Relaxed structures from a DFT study of 4-methylamino-3-penten-2-one adsorbed on hydroxylated α-Al2O3(0001), with 15.3 bridging OH per nm²

They can include metastable forms and reference structures, such as a clean host or a free molecule. Learned potentials proposed many of the starting structures, and made any amorphous part.

The free adsorbate (C6H11NO), relaxed in r2SCAN+rVV10:
19
C6H11NO
C -2.074 1.593 0.646
N -0.796 0.963 0.424
C -0.61 -0.229 -0.153
C -1.817 -0.984 -0.605
C 0.666 -0.74 -0.322
C 1.833 -0.039 0.101
C 3.182 -0.682 -0.125
O 1.798 1.081 0.651
H -2.723 0.988 1.285
H -2.604 1.788 -0.29
H -1.905 2.545 1.143
H 0.089 1.409 0.701
H -1.528 -1.93 -1.055
H -2.387 -0.408 -1.337
H -2.488 -1.187 0.233
H 0.768 -1.707 -0.792
H 3.682 -0.803 0.838
H 3.8 -0.009 -0.722
H 3.115 -1.649 -0.621

A slab (Al49C6H32NO85), relaxed in r2SCAN+rVV10 with the first 35 atoms held:
173
Lattice="12.5758 0 0 -6.2879 10.891 0 0 0 28" pbc="T T F"
Al 0.001 0 5
Al 8.085 1.556 5
Al 3.594 3.112 5
Al -0.897 4.668 5
Al 7.187 6.224 5
Al 2.696 7.78 5
Al -1.796 9.335 5
O 11.002 0.59 5.137
O 1.299 1.069 5.137
O 3.871 1.453 5.137
O 6.511 2.146 5.137
O 9.383 2.625 5.137
O -0.621 3.009 5.137
O 2.019 3.702 5.137
O 4.892 4.181 5.137
O 7.464 4.565 5.137
O -2.472 5.258 5.137
O 0.401 5.737 5.137
O 2.972 6.121 5.137
O 5.612 6.814 5.137
O -4.091 7.293 5.137
O -1.519 7.677 5.137
O 1.121 8.369 5.137
O 3.994 8.848 5.137
O 6.565 9.233 5.137
O -3.37 9.925 5.137
O -0.498 10.404 5.137
O 2.074 10.789 5.137
Al 5.391 1.038 6.002
Al 0.899 2.594 6.002
Al 8.984 4.149 6.002
Al 4.492 5.705 6.002
Al 0.001 7.261 6.002
Al -4.49 8.817 6.002
Al 3.594 10.373 6.002
Al 2.696 0.519 6.281
Al 10.78 2.075 6.281
Al 6.288 3.631 6.281
Al 1.797 5.186 6.281
Al -2.694 6.742 6.281
Al 5.391 8.298 6.281
Al 0.898 9.855 6.28
O 4.275 0.067 7.28
O 6.789 0.561 7.277
O 9.6 0.933 7.278
O -0.214 1.618 7.28
O 2.298 2.115 7.277
O 5.106 2.491 7.278
O 7.869 3.178 7.281
O 10.381 3.67 7.277
O 0.614 4.045 7.279
O 3.375 4.736 7.282
O 5.889 5.228 7.279
O 8.7 5.6 7.28
O -1.115 6.287 7.28
O 1.397 6.783 7.28
O 4.206 7.156 7.28
O 6.971 7.843 7.282
O -3.089 8.337 7.28
O -0.285 8.711 7.279
O 2.478 9.402 7.279
O 4.994 9.893 7.277
O -4.771 10.266 7.279
Al 2.693 7.781 8.146
Al 8.086 1.556 8.152
Al 3.593 3.112 8.152
Al -0.899 4.665 8.15
Al 7.187 6.221 8.151
Al -1.794 9.338 8.155
Al -6.282 10.886 8.15
Al 5.388 1.044 8.612
Al 0.897 2.589 8.612
Al 8.978 4.148 8.611
Al 4.482 5.709 8.614
Al -0.001 7.261 8.608
Al -4.486 8.815 8.614
Al 3.593 10.375 8.607
O 8.365 0.131 9.456
O 11.191 0.469 9.466
O 1.12 0.958 9.465
O 3.871 1.682 9.464
O 6.695 2.043 9.465
O 9.199 2.521 9.469
O -0.63 3.22 9.456
O 2.2 3.591 9.464
O 4.701 4.082 9.467
O 7.46 4.79 9.464
O -2.291 5.137 9.472
O 0.201 5.631 9.47
O 2.956 6.351 9.469
O 5.794 6.702 9.471
O 8.302 7.185 9.47
O -1.511 7.886 9.473
O 1.3 8.27 9.469
O 3.813 8.743 9.458
O 6.57 9.451 9.464
O -3.176 9.803 9.471
O -0.685 10.301 9.459
Al 2.712 0.511 10.386
Al 10.782 2.053 10.388
Al 6.284 3.633 10.388
Al 1.776 5.185 10.393
Al -2.687 6.732 10.388
Al 5.395 8.296 10.389
Al 0.903 9.889 10.386
Al -0.008 0.014 10.72
Al 8.069 1.591 10.728
Al 3.561 3.146 10.723
Al -0.932 4.64 10.722
Al 7.167 6.244 10.722
Al 2.683 7.815 10.704
Al -1.785 9.34 10.732
O 6.915 0.479 11.572
H 4.843 0.584 11.646
O 9.604 1.083 11.565
O -0.416 1.529 11.625
O 2.451 1.998 11.612
O 5.101 2.678 11.576
O 7.662 3.109 11.632
O 10.525 3.519 11.616
O 0.618 4.227 11.555
O 3.15 4.685 11.61
O 6.043 5.117 11.618
H 3.897 5.306 11.637
O 8.707 5.764 11.57
O 1.479 6.737 11.601
O 4.203 7.319 11.565
O 6.767 7.764 11.632
O -2.912 8.208 11.614
O -0.239 8.991 11.636
O 2.294 9.341 11.604
O 5.15 9.774 11.608
H 3.043 9.962 11.628
O -4.756 10.427 11.57
O -2.206 10.87 11.62
H 0.334 2.148 11.655
H 8.414 3.726 11.651
O -1.344 6.146 11.665
H -0.489 6.593 11.712
H 7.514 8.386 11.65
H 0.182 8.132 11.765
H 7.156 0.14 12.434
H 2.855 1.699 12.43
H -1.646 3.253 12.445
H 6.459 4.817 12.429
H -2.508 7.935 12.441
H 5.543 9.485 12.435
H 9.775 1.341 12.47
H 5.266 2.946 12.479
H 0.792 4.327 12.502
H 8.868 6.034 12.473
H 1.821 6.475 12.466
H 4.339 7.565 12.48
H -4.598 10.704 12.473
H -0.969 8.773 13.898
H 1.536 9.386 13.883
H 3.22 3.353 14.053
O 1.062 4.649 14.326
H 4.312 4.712 14.432
H -0.015 6.093 14.456
H -1.928 7.383 14.453
C 2.194 5.144 14.557
N 0.103 7.1 14.598
C -1.041 7.983 14.65
C 3.376 4.218 14.694
C 2.405 6.538 14.725
C 1.373 7.475 14.745
H 3.412 6.898 14.89
C 1.666 8.93 14.872
H 2.695 9.09 15.185
H -1.156 8.436 15.639
H 0.994 9.424 15.575
H 3.44 3.878 15.732

A slab (Al49C6H32NO85), relaxed in r2SCAN+rVV10 with the first 35 atoms held:
173
Lattice="12.5758 0 0 -6.2879 10.891 0 0 0 28" pbc="T T F"
Al 0.001 0 5
Al 8.085 1.556 5
Al 3.594 3.112 5
Al -0.897 4.668 5
Al 7.187 6.224 5
Al 2.696 7.78 5
Al -1.796 9.335 5
O 11.002 0.59 5.137
O 1.299 1.069 5.137
O 3.871 1.453 5.137
O 6.511 2.146 5.137
O 9.383 2.625 5.137
O -0.621 3.009 5.137
O 2.019 3.702 5.137
O 4.892 4.181 5.137
O 7.464 4.565 5.137
O -2.472 5.258 5.137
O 0.401 5.737 5.137
O 2.972 6.121 5.137
O 5.612 6.814 5.137
O -4.091 7.293 5.137
O -1.519 7.677 5.137
O 1.121 8.369 5.137
O 3.994 8.848 5.137
O 6.565 9.233 5.137
O -3.37 9.925 5.137
O -0.498 10.404 5.137
O 2.074 10.789 5.137
Al 5.391 1.038 6.002
Al 0.899 2.594 6.002
Al 8.984 4.149 6.002
Al 4.492 5.705 6.002
Al 0.001 7.261 6.002
Al -4.49 8.817 6.002
Al 3.594 10.373 6.002
Al 2.695 0.521 6.28
Al 10.781 2.075 6.281
Al 6.289 3.631 6.281
Al 1.797 5.186 6.281
Al -2.695 6.741 6.282
Al 5.391 8.298 6.282
Al 0.9 9.854 6.28
O 4.275 0.064 7.279
O 6.79 0.558 7.276
O 9.6 0.931 7.279
O -0.218 1.623 7.28
O 2.296 2.116 7.273
O 5.108 2.488 7.275
O 7.87 3.176 7.281
O 10.381 3.672 7.278
O 0.612 4.048 7.277
O 3.378 4.734 7.277
O 5.891 5.227 7.277
O 8.698 5.601 7.283
O -1.117 6.291 7.285
O 1.397 6.783 7.279
O 4.21 7.157 7.279
O 6.971 7.843 7.283
O -3.093 8.338 7.283
O -0.286 8.711 7.281
O 2.48 9.399 7.28
O 4.996 9.893 7.28
O -4.775 10.266 7.281
Al 3.594 3.11 8.15
Al 2.698 7.777 8.149
Al -1.797 9.338 8.146
Al 0.003 0.003 8.155
Al 8.088 1.551 8.15
Al -0.899 4.665 8.155
Al 7.185 6.22 8.153
Al 5.389 1.042 8.608
Al 0.897 2.599 8.611
Al 8.979 4.145 8.614
Al 4.488 5.7 8.61
Al -0.005 7.264 8.613
Al -4.493 8.818 8.61
Al 3.598 10.371 8.612
O 3.87 1.681 9.447
O 8.367 0.117 9.463
O 11.194 0.467 9.474
O 1.109 0.964 9.458
O 6.7 2.025 9.465
O 9.206 2.516 9.466
O -0.623 3.237 9.464
O 2.206 3.599 9.45
O 4.709 4.073 9.459
O 7.455 4.777 9.467
O -2.291 5.146 9.471
O 0.206 5.637 9.472
O 2.971 6.349 9.459
O 5.792 6.692 9.475
O 8.289 7.187 9.477
O -1.53 7.907 9.475
O 1.303 8.259 9.468
O 3.811 8.744 9.469
O 6.57 9.44 9.474
O -3.192 9.82 9.478
O -0.677 10.298 9.457
Al 2.697 0.557 10.393
Al 10.795 2.067 10.384
Al 6.28 3.601 10.406
Al 1.797 5.187 10.38
Al -2.704 6.742 10.373
Al 5.394 8.289 10.389
Al 0.907 9.853 10.386
Al 0.009 0.001 10.732
Al 8.075 1.571 10.719
Al 3.581 3.141 10.72
Al -0.921 4.7 10.736
Al 7.143 6.191 10.726
Al 2.673 7.798 10.719
Al -1.802 9.382 10.707
O 4.092 0.01 11.607
O 6.946 0.439 11.601
H 4.825 0.651 11.635
O 9.617 1.094 11.57
O -0.404 1.54 11.616
O 2.423 2.037 11.56
H 0.366 2.138 11.61
O 5.107 2.647 11.565
O 7.673 3.085 11.623
O -2.034 3.555 11.623
H 8.425 3.7 11.64
O 0.625 4.227 11.56
O 3.172 4.67 11.605
O 6.022 5.078 11.613
H 3.926 5.283 11.625
O 8.71 5.78 11.555
O -1.346 6.239 11.627
O 1.543 6.675 11.603
O 4.213 7.332 11.578
O -2.997 8.291 11.625
O -0.285 8.878 11.572
O 2.274 9.318 11.63
O 5.179 9.763 11.628
O -4.74 10.553 11.638
H -0.584 6.844 11.652
O 6.747 7.703 11.66
H 7.592 8.167 11.676
H 3.018 9.944 11.654
H -4.313 9.709 11.812
H 7.321 0.177 12.444
H 2.678 1.716 12.43
H -1.617 3.259 12.436
H 1.925 6.368 12.429
H -2.607 7.972 12.444
H 5.599 9.484 12.446
H 9.761 1.379 12.473
H 5.181 2.896 12.497
H 0.888 4.333 12.475
H 6.325 4.769 12.471
H 8.905 5.907 12.482
H 4.334 7.664 12.467
H -0.108 9.155 12.471
H 4.621 5.886 13.777
H 0.231 1.448 14.005
H -2.801 10.334 14.033
H -4.531 10.562 14.176
O 4.672 3.357 14.287
H 3.89 1.732 14.431
N 2.939 1.364 14.531
C 3.705 4.119 14.528
C 3.979 5.599 14.611
H 3.07 6.202 14.609
C -3.574 10.828 14.62
C 2.025 2.316 14.754
C 2.381 3.657 14.762
C 0.603 1.897 14.933
H 1.603 4.383 14.96
H -0.014 2.76 15.175
H 4.525 5.802 15.537
H 0.501 1.157 15.729
H -3.537 10.478 15.657

A slab (Al49C6H32NO85), relaxed in r2SCAN+rVV10 with the first 35 atoms held:
173
Lattice="12.5758 0 0 -6.2879 10.891 0 0 0 28" pbc="T T F"
Al 0.001 0 5
Al 8.085 1.556 5
Al 3.594 3.112 5
Al -0.897 4.668 5
Al 7.187 6.224 5
Al 2.696 7.78 5
Al -1.796 9.335 5
O 11.002 0.59 5.137
O 1.299 1.069 5.137
O 3.871 1.453 5.137
O 6.511 2.146 5.137
O 9.383 2.625 5.137
O -0.621 3.009 5.137
O 2.019 3.702 5.137
O 4.892 4.181 5.137
O 7.464 4.565 5.137
O -2.472 5.258 5.137
O 0.401 5.737 5.137
O 2.972 6.121 5.137
O 5.612 6.814 5.137
O -4.091 7.293 5.137
O -1.519 7.677 5.137
O 1.121 8.369 5.137
O 3.994 8.848 5.137
O 6.565 9.233 5.137
O -3.37 9.925 5.137
O -0.498 10.404 5.137
O 2.074 10.789 5.137
Al 5.391 1.038 6.002
Al 0.899 2.594 6.002
Al 8.984 4.149 6.002
Al 4.492 5.705 6.002
Al 0.001 7.261 6.002
Al -4.49 8.817 6.002
Al 3.594 10.373 6.002
Al 2.696 0.52 6.28
Al 10.78 2.074 6.281
Al 6.289 3.631 6.281
Al 1.798 5.187 6.281
Al -2.694 6.742 6.281
Al 5.39 8.298 6.281
Al 0.899 9.854 6.281
O 4.272 0.065 7.278
O 6.787 0.558 7.278
O 9.597 0.933 7.279
O -0.216 1.621 7.28
O 2.296 2.115 7.277
O 5.104 2.489 7.276
O 7.871 3.178 7.279
O 10.383 3.67 7.279
O 0.616 4.045 7.279
O 3.377 4.733 7.28
O 5.892 5.227 7.279
O 8.701 5.601 7.28
O -1.114 6.288 7.282
O 1.4 6.782 7.279
O 4.209 7.156 7.279
O 6.971 7.844 7.282
O -3.091 8.338 7.281
O -0.284 8.71 7.279
O 2.479 9.4 7.28
O 4.993 9.893 7.278
O -4.774 10.267 7.28
Al -1.793 9.337 8.147
Al -6.287 10.889 8.149
Al 8.083 1.555 8.154
Al 3.594 3.111 8.151
Al -0.894 4.665 8.15
Al 7.189 6.221 8.152
Al 2.697 7.778 8.151
Al 5.386 1.04 8.612
Al 0.9 2.592 8.612
Al 8.982 4.146 8.611
Al 4.49 5.705 8.612
Al 0.001 7.261 8.612
Al -4.494 8.817 8.612
Al 3.588 10.373 8.612
O 8.36 0.119 9.464
O 11.188 0.476 9.464
O 1.111 0.959 9.464
O 3.864 1.673 9.458
O 6.696 2.046 9.454
O 9.198 2.518 9.468
O -0.619 3.231 9.466
O 2.205 3.588 9.468
O 4.707 4.074 9.464
O 7.466 4.792 9.464
O -2.286 5.142 9.47
O 0.217 5.63 9.468
O 2.972 6.344 9.465
O 5.797 6.701 9.471
O 8.301 7.189 9.47
O -1.52 7.893 9.467
O 1.302 8.258 9.47
O 3.809 8.743 9.464
O 6.566 9.454 9.469
O -3.191 9.811 9.478
O -0.697 10.295 9.459
Al 2.692 0.518 10.389
Al 10.779 2.071 10.383
Al 6.296 3.635 10.384
Al 1.805 5.179 10.385
Al -2.694 6.732 10.385
Al 5.389 8.296 10.387
Al 0.893 9.863 10.398
Al 12.551 0.018 10.718
Al 8.062 1.563 10.731
Al 3.589 3.109 10.722
Al -0.916 4.682 10.72
Al 7.166 6.246 10.726
Al 2.67 7.806 10.72
Al -1.814 9.333 10.712
O 6.934 0.444 11.605
H 6.026 0.795 11.606
O 9.61 1.085 11.552
O -0.424 1.542 11.627
O 2.44 1.995 11.588
H 0.33 2.157 11.64
O 5.14 2.66 11.557
O 7.673 3.098 11.626
O -2.044 3.551 11.611
H 8.433 3.705 11.641
O 0.622 4.214 11.582
O 3.185 4.643 11.624
O 6.041 5.114 11.61
H 3.944 5.252 11.642
O 8.707 5.764 11.571
O -1.315 6.203 11.633
O 1.558 6.66 11.615
O 4.211 7.325 11.571
O 6.764 7.765 11.634
O -2.931 8.208 11.628
O -0.28 8.883 11.584
O 2.266 9.325 11.617
O 5.143 9.777 11.616
O -4.784 10.453 11.608
O -2.18 10.878 11.576
H -0.561 6.818 11.657
H 7.514 8.383 11.668
H 3.001 9.959 11.65
H -1.644 3.252 12.43
H 6.424 4.805 12.434
H 1.978 6.379 12.431
H -2.489 7.884 12.418
H -0.072 9.3 12.42
H 5.564 9.485 12.428
H 3.88 0.044 12.508
H 9.808 1.261 12.47
H 2.68 1.757 12.49
H 5.276 2.857 12.488
H 0.745 4.537 12.474
H 8.866 6.043 12.472
H 4.377 7.607 12.47
H -4.71 10.803 12.499
H 2.787 3.822 13.69
H 1.296 10.204 13.706
H 8.032 1.886 13.839
O 3.386 1.018 14.225
H 4.949 0.019 14.523
H 0.145 9.126 14.522
N 5.936 0.238 14.646
C 3.791 2.166 14.567
C 2.79 3.287 14.649
C 0.653 10.088 14.584
C 6.186 1.537 14.771
C 7.608 1.974 14.845
C 5.152 2.474 14.804
H 1.796 2.878 14.826
H 5.415 3.499 15.027
H 7.675 3.016 15.148
H 3.05 4.003 15.431
H 8.195 1.358 15.527
H 1.268 10.077 15.487

A slab (Al49C6H32NO85), relaxed in r2SCAN+rVV10 with the first 35 atoms held:
173
Lattice="12.5758 0 0 -6.2879 10.891 0 0 0 28" pbc="T T F"
Al 0.001 0 5
Al 8.085 1.556 5
Al 3.594 3.112 5
Al -0.897 4.668 5
Al 7.187 6.224 5
Al 2.696 7.78 5
Al -1.796 9.335 5
O 11.002 0.59 5.137
O 1.299 1.069 5.137
O 3.871 1.453 5.137
O 6.511 2.146 5.137
O 9.383 2.625 5.137
O -0.621 3.009 5.137
O 2.019 3.702 5.137
O 4.892 4.181 5.137
O 7.464 4.565 5.137
O -2.472 5.258 5.137
O 0.401 5.737 5.137
O 2.972 6.121 5.137
O 5.612 6.814 5.137
O -4.091 7.293 5.137
O -1.519 7.677 5.137
O 1.121 8.369 5.137
O 3.994 8.848 5.137
O 6.565 9.233 5.137
O -3.37 9.925 5.137
O -0.498 10.404 5.137
O 2.074 10.789 5.137
Al 5.391 1.038 6.002
Al 0.899 2.594 6.002
Al 8.984 4.149 6.002
Al 4.492 5.705 6.002
Al 0.001 7.261 6.002
Al -4.49 8.817 6.002
Al 3.594 10.373 6.002
Al 2.696 0.52 6.281
Al 10.78 2.075 6.281
Al 6.288 3.631 6.281
Al 1.798 5.187 6.282
Al -2.694 6.742 6.281
Al 5.39 8.298 6.281
Al 0.899 9.854 6.28
O 4.274 0.065 7.278
O 6.789 0.558 7.273
O 9.598 0.933 7.277
O -0.216 1.622 7.282
O 2.296 2.116 7.278
O 5.105 2.489 7.277
O 7.87 3.179 7.277
O 10.383 3.672 7.278
O 0.615 4.046 7.28
O 3.376 4.733 7.282
O 5.89 5.226 7.279
O 8.7 5.601 7.281
O -1.114 6.289 7.282
O 1.399 6.783 7.281
O 4.209 7.156 7.28
O 6.971 7.845 7.282
O -3.091 8.339 7.279
O -0.282 8.712 7.279
O 2.479 9.399 7.281
O 4.993 9.894 7.279
O -4.774 10.268 7.28
Al 8.084 1.555 8.144
Al -1.793 9.337 8.147
Al 0.002 -0.001 8.151
Al 3.593 3.109 8.156
Al -0.896 4.666 8.152
Al 7.187 6.221 8.154
Al 2.698 7.778 8.153
Al 5.387 1.042 8.611
Al 0.898 2.595 8.612
Al 8.979 4.15 8.611
Al 4.49 5.703 8.614
Al 0 7.262 8.611
Al -4.494 8.817 8.611
Al 3.591 10.374 8.611
O 8.36 0.12 9.457
O 11.187 0.477 9.469
O 1.112 0.965 9.469
O 3.863 1.672 9.459
O 6.7 2.038 9.451
O 9.203 2.52 9.46
O -0.621 3.233 9.466
O 2.203 3.588 9.471
O 4.702 4.072 9.466
O 7.461 4.79 9.465
O -2.288 5.145 9.472
O 0.214 5.633 9.47
O 2.971 6.347 9.465
O 5.797 6.702 9.469
O 8.299 7.189 9.468
O -1.517 7.9 9.465
O 1.301 8.257 9.477
O 3.807 8.745 9.467
O 6.565 9.456 9.466
O -3.188 9.812 9.472
O -0.686 10.303 9.46
Al 2.697 0.519 10.388
Al 10.782 2.074 10.387
Al 6.283 3.625 10.396
Al 1.802 5.184 10.383
Al -2.695 6.741 10.38
Al 5.391 8.296 10.386
Al 0.899 9.858 10.391
Al 12.555 0.02 10.721
Al 8.066 1.578 10.704
Al 3.579 3.13 10.735
Al -0.918 4.688 10.726
Al 7.163 6.239 10.728
Al 2.672 7.803 10.726
Al -1.818 9.354 10.712
O 6.936 0.457 11.588
H 4.826 0.603 11.629
O 9.604 1.099 11.56
O -0.42 1.542 11.631
O 2.453 1.996 11.62
H 0.334 2.157 11.647
O 5.121 2.663 11.552
O 7.675 3.104 11.605
O -2.04 3.554 11.618
H 8.421 3.728 11.601
O 0.624 4.211 11.569
O 3.168 4.658 11.626
O 6.027 5.116 11.598
H 3.936 5.254 11.649
O 8.71 5.765 11.57
O -1.315 6.213 11.636
O 1.556 6.666 11.627
O 4.215 7.328 11.57
O 6.766 7.764 11.633
O -2.934 8.217 11.615
O -0.283 8.906 11.59
O 2.273 9.325 11.631
O 5.146 9.778 11.615
O -4.769 10.437 11.578
O -2.213 10.875 11.633
H -0.554 6.819 11.655
H 7.518 8.379 11.655
H 3.02 9.947 11.653
H 7.309 0.245 12.45
H 2.864 1.73 12.447
H -1.631 3.253 12.433
H 1.997 6.338 12.415
H -2.482 7.886 12.395
H -0.189 9.355 12.434
H 5.56 9.484 12.43
H 9.747 1.337 12.475
H 5.335 2.658 12.493
H 0.801 4.465 12.474
H 6.326 4.812 12.457
H 8.863 6.037 12.474
H 4.388 7.589 12.474
H -4.625 10.752 12.47
H 8.212 3.429 13.852
H -0.933 8.142 14.145
H 1.487 8.426 14.052
H -2.342 9.212 14.125
H 5.281 0.215 14.259
O 5.793 1.968 14.274
N -0.565 10.199 14.437
C 6.994 1.878 14.608
C -1.387 9.02 14.611
C 0.739 10.289 14.74
C 7.664 0.628 14.787
C 7.793 3.138 14.819
H 8.715 0.635 15.038
C 1.487 9.019 14.974
H 7.13 3.934 15.156
H 2.518 9.231 15.243
H 8.607 3 15.531
H -1.565 8.801 15.669
H 1.027 8.422 15.765
